Relaxed structures from a DFT study of the In vacancy at the perfect screw dislocation in InP (F-43m)

They can include metastable forms and reference structures, such as a clean host or a free molecule. Learned potentials proposed many of the starting structures, and made any amorphous part.

The defect in the dipole's cell (In287P288, charge +3), relaxed in r2SCAN:
575
Lattice="22.1075 -20.4519 2.0873 21.4886 20.4519 -2.0897 0 0 16.707" pbc="T T T"
In 31.321 10.641 -1.019
P 14.4 9.727 -0.821
P 28.899 9.836 -0.795
In 14.388 7.167 -0.716
P 19.245 6.378 -0.55
P 26.479 6.441 -0.591
P 21.646 9.809 -0.573
In 16.809 10.584 -0.65
In 24.051 10.688 -0.609
P 16.814 13.143 -0.62
In 26.464 14.113 -0.637
In 21.645 7.255 -0.522
P 24.052 13.242 -0.538
In 19.22 14.017 -0.515
In 19.268 3.826 -0.385
P 19.204 16.573 -0.346
In 21.603 17.467 -0.319
P 29.175 -0.231 0.043
In 42.397 0.425 0.023
In 24.144 0.464 -0.039
In 35.588 0.531 0.041
P 21.498 20.012 -0.015
In 6.026 0.501 0.112
P 31.256 0.563 0.241
P 26.824 -3.726 0.413
In 14.7 -3.075 0.414
P 5.918 3.04 0.419
In 29.244 -2.835 0.548
In 37.479 3.807 0.468
P 12.35 -4.05 0.741
P 35.029 2.909 0.683
In 8.328 3.851 0.681
P 31.641 -7.192 0.839
In 12.287 -6.566 0.821
P 8.329 6.422 0.781
In 32.546 7.231 0.922
P 10.749 9.787 1.002
P 32.553 9.785 1.031
P 34.004 -3.669 1.144
In 10.747 7.214 1.122
P 9.841 -7.256 1.187
In 34.036 -6.326 1.152
P 30.113 6.489 1.25
In 13.168 10.606 1.212
In 27.687 10.712 1.321
P 13.227 2.89 1.376
In 30.071 3.97 1.371
P 15.613 6.341 1.408
P 27.699 13.269 1.415
In 15.59 13.988 1.45
P 11.152 -0.614 1.524
In 18.02 7.203 1.523
In 25.261 7.302 1.499
P 18.021 9.761 1.456
P 25.276 9.852 1.467
In 20.427 10.633 1.519
P 4.947 -3.782 1.648
In 36.477 -3.062 1.592
In 7.346 -2.875 1.569
In 15.621 3.781 1.577
P 22.864 6.415 1.575
P 20.424 13.189 1.574
In 22.829 14.068 1.571
P 20.482 2.969 1.736
P 27.703 3.049 1.67
In 22.869 3.864 1.732
P 22.798 16.62 1.753
In 13.46 0.382 2.004
In 27.703 0.508 2.034
P 18.196 -0.467 2.113
P 36.444 -0.527 2.116
P 25.357 -0.41 2.072
In 20.579 0.427 2.066
In 38.858 0.405 2.148
In 2.393 0.459 2.09
P 7.237 -0.355 2.178
P 20.814 -17.482 2.409
In 23.22 -16.592 2.416
P 23.112 -3.83 2.386
In 18.28 -3.015 2.386
In 25.506 -2.949 2.442
P 15.885 -3.895 2.528
P 38.686 2.937 2.516
In 4.723 3.879 2.526
P 23.185 -14.038 2.566
In 18.351 -13.24 2.609
In 25.594 -13.17 2.645
In 20.744 -9.815 2.614
P 20.734 -7.259 2.558
In 23.139 -6.386 2.564
P 15.926 -14.106 2.723
P 18.332 -10.688 2.67
P 25.592 -10.606 2.67
P 28.009 -7.167 2.714
In 15.895 -6.448 2.667
P 30.482 -3.747 2.697
In 11.041 -3.018 2.7
In 27.998 -9.737 2.808
P 9.551 3.126 2.841
In 13.488 -9.857 2.886
P 13.491 -7.307 2.923
In 30.426 -6.341 2.891
In 33.806 3.848 2.891
P 33.795 6.39 2.964
In 9.486 0.589 3.093
In 31.185 0.727 3.068
P 35.279 -7.271 3.232
In 31.333 10.682 3.156
In 8.63 -6.327 3.319
P 11.981 6.35 3.261
P 14.377 9.775 3.349
In 32.876 -3.024 3.372
P 31.366 3.204 3.409
In 11.986 3.775 3.39
In 28.883 7.33 3.37
P 28.907 9.873 3.389
P 8.667 -3.756 3.521
In 14.388 7.205 3.458
In 16.797 10.601 3.526
In 26.465 14.099 3.539
P 19.238 6.361 3.631
P 26.484 6.466 3.584
P 21.646 9.799 3.606
In 24.051 10.679 3.57
P 16.794 13.163 3.554
P 24.054 13.232 3.639
P 37.693 -3.904 3.675
P 16.846 2.921 3.715
In 26.463 3.924 3.726
In 21.639 7.245 3.657
In 19.206 14.027 3.666
In 40.101 -3.03 3.836
In 3.713 -2.948 3.786
P 24.091 3.015 3.838
In 19.247 3.806 3.796
P 19.176 16.583 3.839
In 21.58 17.47 3.867
P 29.058 -0.331 4.103
In 16.891 0.386 4.139
In 24.171 0.474 4.137
P 40.054 -0.484 4.184
P 3.535 -0.415 4.173
P 21.808 -0.439 4.161
In 35.342 0.439 4.237
In 42.44 0.425 4.197
P 21.479 20.014 4.2
P 14.457 -0.485 4.252
In 5.909 0.456 4.254
P 33.011 -0.584 4.433
P 24.428 -17.448 4.487
In 19.612 -16.627 4.525
P 19.503 -3.868 4.481
In 21.897 -2.986 4.456
In 19.526 -6.42 4.644
P 26.75 -3.776 4.572
In 14.636 -3.03 4.59
In 29.144 -2.886 4.647
P 5.942 3.019 4.6
P 19.564 -14.076 4.683
P 26.802 -14.016 4.739
In 21.977 -13.2 4.663
P 21.961 -10.643 4.705
In 24.371 -9.775 4.746
P 17.123 -7.292 4.74
P 24.364 -7.212 4.673
In 37.49 3.815 4.657
In 17.132 -9.842 4.775
In 26.77 -6.344 4.77
P 35.081 2.925 4.849
In 14.733 -13.249 4.853
In 29.21 -13.17 4.923
P 14.723 -10.707 4.934
P 29.207 -10.61 4.912
P 12.197 -3.776 4.89
In 8.325 3.963 4.903
P 31.636 -7.248 5.016
In 12.236 -6.365 4.989
P 8.313 6.498 4.971
In 31.628 -9.816 5.139
In 32.553 7.261 5.097
P 10.749 9.79 5.183
P 32.553 9.809 5.206
In 34.082 -6.562 5.345
In 10.751 7.223 5.298
P 9.838 -7.21 5.368
P 34.153 -4.029 5.355
P 30.118 6.505 5.437
In 13.169 10.593 5.433
In 30.058 3.982 5.508
In 27.683 10.705 5.511
P 13.21 2.83 5.589
P 15.603 6.322 5.576
P 18.016 9.759 5.625
P 25.273 9.848 5.65
P 27.685 13.255 5.603
In 15.585 13.984 5.643
In 7.371 -2.921 5.723
In 18.011 7.197 5.699
In 25.26 7.3 5.679
In 20.426 10.631 5.693
P 20.427 13.19 5.744
In 22.835 14.07 5.746
P 4.958 -3.801 5.822
In 36.507 -3.093 5.785
P 27.698 3.067 5.819
In 15.606 3.754 5.764
P 22.865 6.413 5.753
P 20.482 2.967 5.91
In 22.867 3.864 5.906
P 22.809 16.625 5.921
In 9.46 0.552 6.046
In 27.723 0.53 6.122
P 18.198 -0.476 6.21
P 36.564 -0.547 6.203
In 20.575 0.423 6.202
P 7.12 -0.415 6.308
P 25.382 -0.407 6.251
In 38.911 0.402 6.309
In 2.386 0.454 6.316
In 13.356 0.347 6.44
In 18.27 -3.019 6.543
P 20.817 -17.484 6.588
In 23.221 -16.6 6.592
P 23.113 -3.826 6.575
In 25.51 -2.954 6.623
P 23.186 -14.046 6.744
P 20.736 -7.253 6.744
In 23.141 -6.384 6.747
P 15.876 -3.902 6.66
P 32.958 -0.61 6.674
P 38.698 2.929 6.694
In 4.717 3.874 6.68
In 18.361 -13.227 6.792
In 25.594 -13.177 6.825
P 25.58 -10.619 6.846
In 20.75 -9.809 6.797
In 15.897 -6.453 6.827
P 30.385 -3.817 6.81
P 15.947 -14.092 6.912
P 18.34 -10.676 6.857
P 27.98 -7.21 6.884
In 13.49 -9.843 7.026
In 27.992 -9.775 6.981
P 13.483 -7.294 7.022
In 30.394 -6.391 7.049
P 9.539 2.989 6.972
In 33.813 3.831 6.996
In 11.049 -3.126 7.134
P 33.775 6.375 7.135
In 32.805 -3.139 7.287
In 31.324 10.655 7.345
P 11.965 6.344 7.437
P 35.277 -7.297 7.497
In 8.613 -6.349 7.515
In 30.979 0.689 7.487
In 11.936 3.776 7.543
P 14.396 9.726 7.528
P 11.153 -0.611 7.617
P 31.344 3.143 7.553
In 14.386 7.167 7.636
In 28.885 7.309 7.567
P 28.902 9.85 7.577
P 8.62 -3.794 7.736
In 16.802 10.592 7.704
P 16.804 13.153 7.733
In 26.471 14.104 7.726
P 19.249 6.377 7.807
P 26.483 6.454 7.763
In 21.65 7.253 7.836
P 21.65 9.807 7.784
In 24.056 10.685 7.751
P 24.057 13.239 7.819
In 19.212 14.021 7.839
P 37.673 -3.909 7.897
P 16.88 2.936 7.898
In 26.46 3.913 7.9
In 40.074 -3.027 8.031
In 3.727 -2.939 7.956
P 24.087 3.006 8.011
In 19.27 3.826 7.974
P 19.188 16.577 8.006
In 21.589 17.463 8.036
In 35.182 0.379 8.142
P 21.769 -0.435 8.335
P 28.928 -0.427 8.311
In 17.106 0.409 8.314
In 24.148 0.464 8.309
P 14.776 -0.53 8.406
P 39.982 -0.487 8.41
P 3.622 -0.402 8.362
In 42.373 0.417 8.403
P 21.475 20.006 8.36
In 6.025 0.496 8.473
In 21.873 -2.983 8.63
P 24.42 -17.449 8.671
In 19.614 -16.627 8.708
P 19.477 -3.862 8.656
In 21.977 -13.206 8.84
In 19.509 -6.418 8.822
P 26.743 -3.801 8.754
In 14.705 -3.071 8.771
In 29.16 -2.987 8.844
P 5.916 3.036 8.778
In 37.426 3.757 8.811
P 19.568 -14.079 8.862
P 26.803 -14.02 8.92
P 21.96 -10.651 8.885
In 24.368 -9.785 8.926
P 17.102 -7.285 8.921
P 24.358 -7.224 8.853
In 26.764 -6.367 8.946
In 14.715 -13.236 9.023
In 17.115 -9.84 8.954
P 34.994 2.839 8.978
In 8.325 3.848 9.037
In 29.205 -13.153 9.135
P 14.694 -10.683 9.11
P 29.209 -10.596 9.103
P 12.354 -4.044 9.098
P 8.326 6.418 9.138
P 31.624 -7.228 9.19
In 12.292 -6.559 9.18
In 31.636 -9.804 9.321
In 32.558 7.227 9.288
P 10.745 9.784 9.363
P 32.553 9.78 9.393
P 9.844 -7.245 9.547
In 34.02 -6.379 9.513
P 33.992 -3.773 9.513
In 10.743 7.212 9.48
P 30.129 6.445 9.623
In 13.169 10.589 9.571
P 13.227 2.891 9.731
In 30.056 3.914 9.705
In 27.696 10.695 9.701
P 15.611 6.342 9.761
P 18.019 9.762 9.805
P 25.28 9.846 9.829
P 27.704 13.255 9.781
In 15.579 14.008 9.799
In 7.35 -2.878 9.925
P 11.153 -0.614 9.88
In 15.621 3.782 9.932
P 22.871 6.409 9.933
In 18.019 7.203 9.875
In 25.268 7.296 9.862
In 20.425 10.633 9.871
P 20.423 13.19 9.923
In 22.829 14.066 9.924
P 4.952 -3.79 10.005
In 36.424 -3.024 9.95
P 27.685 3.053 9.995
P 20.492 2.965 10.094
In 22.88 3.857 10.093
P 22.799 16.617 10.1
In 27.698 0.533 10.343
P 36.204 -0.491 10.358
P 25.362 -0.418 10.421
In 13.461 0.383 10.36
In 20.602 0.423 10.432
P 18.212 -0.465 10.473
P 7.243 -0.358 10.534
In 38.658 0.377 10.466
In 2.374 0.454 10.455
P 23.096 -3.838 10.743
In 18.286 -3.015 10.745
P 20.804 -17.488 10.775
In 23.211 -16.601 10.777
In 25.489 -2.963 10.794
P 23.177 -14.048 10.926
P 20.725 -7.267 10.914
In 23.128 -6.395 10.92
P 15.889 -3.894 10.885
P 38.629 2.913 10.873
In 4.719 3.876 10.883
In 18.336 -13.258 10.965
In 25.587 -13.183 11.002
P 18.326 -10.701 11.026
P 25.58 -10.622 11.027
In 20.736 -9.825 10.971
In 15.897 -6.448 11.025
P 30.414 -3.798 11.022
P 15.916 -14.138 11.07
P 27.987 -7.196 11.068
In 11.042 -3.019 11.057
In 13.49 -9.858 11.248
In 27.986 -9.759 11.163
In 30.406 -6.376 11.237
P 9.552 3.126 11.196
In 33.802 3.753 11.199
P 13.493 -7.308 11.282
P 33.776 6.311 11.316
In 9.489 0.59 11.448
In 31.333 10.656 11.523
P 35.282 -7.297 11.589
In 32.8 -3.007 11.634
P 11.981 6.351 11.618
In 8.633 -6.333 11.682
P 31.352 3.034 11.74
In 11.986 3.777 11.745
P 14.379 9.772 11.71
In 14.389 7.203 11.815
In 28.914 7.253 11.763
P 28.919 9.813 11.762
P 8.669 -3.762 11.878
P 26.493 6.448 11.947
In 16.797 10.604 11.875
In 24.048 10.676 11.925
P 16.796 13.167 11.894
In 26.463 14.099 11.893
P 37.67 -3.877 12.025
P 19.237 6.358 11.982
In 21.638 7.242 12.009
P 21.644 9.797 11.958
P 24.052 13.229 11.992
In 19.207 14.031 12.012
In 3.714 -2.951 12.137
P 16.848 2.919 12.069
In 19.25 3.803 12.15
In 26.479 3.909 12.095
In 40.079 -3.023 12.185
P 24.108 2.999 12.197
P 19.179 16.59 12.176
In 21.584 17.473 12.21
In 31.161 0.606 12.303
P 39.939 -0.475 12.505
P 3.539 -0.418 12.524
P 21.845 -0.44 12.53
P 28.887 -0.4 12.467
In 16.894 0.383 12.493
In 42.356 0.418 12.545
In 24.225 0.459 12.522
P 21.467 20.018 12.52
P 14.459 -0.489 12.606
In 35.07 0.299 12.595
In 5.912 0.456 12.607
P 24.422 -17.452 12.846
P 19.505 -3.874 12.841
In 21.9 -2.989 12.82
In 19.563 -16.651 12.879
P 26.712 -3.802 12.932
In 14.635 -3.035 12.946
P 19.541 -14.097 13.041
In 21.956 -13.216 13.019
P 24.347 -7.227 13.03
In 19.521 -6.429 13.002
In 29.105 -2.938 12.986
P 5.944 3.019 12.954
In 37.403 3.748 13.014
P 26.8 -14.019 13.097
P 21.947 -10.658 13.063
In 17.119 -9.863 13.129
In 24.358 -9.788 13.101
P 17.118 -7.308 13.097
In 26.751 -6.364 13.12
P 32.896 -0.911 13.104
In 14.712 -13.294 13.198
P 12.196 -3.785 13.247
P 34.988 2.816 13.214
In 29.208 -13.17 13.28
P 14.711 -10.744 13.289
P 29.205 -10.608 13.271
In 12.233 -6.377 13.349
In 8.326 3.965 13.257
P 8.315 6.501 13.327
P 31.635 -7.234 13.377
In 31.624 -9.806 13.498
In 32.553 7.185 13.464
P 10.751 9.799 13.538
P 34.172 -4.044 13.63
P 32.547 9.745 13.564
P 9.837 -7.231 13.729
In 34.096 -6.58 13.702
In 10.753 7.229 13.654
P 30.147 6.342 13.832
In 13.172 10.594 13.795
P 13.21 2.828 13.941
P 15.603 6.32 13.931
In 27.68 10.697 13.855
In 30.099 3.779 13.954
In 18.01 7.196 14.048
In 25.257 7.289 14.036
P 18.016 9.758 13.973
P 25.27 9.839 14.001
In 20.424 10.633 14.043
P 27.681 13.249 13.952
In 15.602 13.968 13.993
In 7.371 -2.922 14.075
In 15.606 3.753 14.116
P 22.862 6.408 14.104
P 20.426 13.192 14.092
In 22.834 14.073 14.095
P 4.958 -3.802 14.174
In 36.503 -3.106 14.165
P 27.69 3.036 14.198
P 20.488 2.964 14.262
In 22.876 3.858 14.261
P 22.811 16.629 14.268
In 9.462 0.552 14.399
P 18.201 -0.482 14.562
P 36.414 -0.54 14.602
In 20.58 0.418 14.554
In 27.824 0.522 14.592
P 7.123 -0.417 14.659
P 25.45 -0.397 14.66
In 38.826 0.376 14.663
In 2.378 0.459 14.652
In 13.353 0.345 14.791
P 20.793 -17.489 14.937
In 23.203 -16.605 14.944
P 23.125 -3.826 14.939
In 18.266 -3.026 14.899
P 15.873 -3.915 15.015
In 25.522 -2.942 15
P 38.67 2.913 15.046
In 4.718 3.881 15.03
P 23.181 -14.048 15.096
In 18.325 -13.259 15.148
P 20.734 -7.263 15.101
In 23.14 -6.385 15.107
In 25.591 -13.172 15.179
P 18.324 -10.702 15.212
P 25.586 -10.609 15.201
In 20.736 -9.822 15.154
P 27.994 -7.18 15.238
In 15.888 -6.469 15.181
P 30.375 -3.741 15.182
P 15.907 -14.149 15.268
In 27.998 -9.754 15.337
P 9.541 2.989 15.324
In 13.478 -9.878 15.381
P 13.476 -7.323 15.377
In 30.409 -6.352 15.412
In 33.69 3.653 15.39
In 32.82 -3.194 15.541
In 11.044 -3.13 15.487
P 33.724 6.241 15.51
P 11.967 6.344 15.788
P 35.286 -7.291 15.86
In 8.608 -6.354 15.867
In 11.938 3.775 15.895
In 28.88 7.293 15.891
P 11.151 -0.614 15.968
P 8.617 -3.798 16.089
P 31.265 2.708 16.135
P 37.709 -3.923 16.244
P 16.878 2.934 16.248
In 3.727 -2.933 16.304
In 26.472 3.9 16.293
In 40.108 -3.028 16.383
P 24.089 3.005 16.37
P 40.008 -0.483 16.727
P 3.623 -0.395 16.698
P 21.766 -0.438 16.69
In 17.099 0.407 16.66
P 14.771 -0.535 16.754
P 24.419 -17.444 17.017
P 19.475 -3.871 17.01
In 21.871 -2.986 16.987
In 19.594 -16.636 17.056
P 19.561 -14.084 17.213
In 21.974 -13.202 17.19
P 21.97 -10.643 17.236
P 24.39 -7.195 17.207
In 19.501 -6.428 17.176
P 26.808 -14.011 17.271
In 17.092 -9.868 17.306
In 24.38 -9.763 17.278
P 17.092 -7.306 17.274
In 26.799 -6.309 17.302
In 14.664 -13.305 17.376
In 29.211 -13.14 17.487
P 14.671 -10.736 17.464
P 29.219 -10.577 17.456
In 31.646 -9.78 17.674
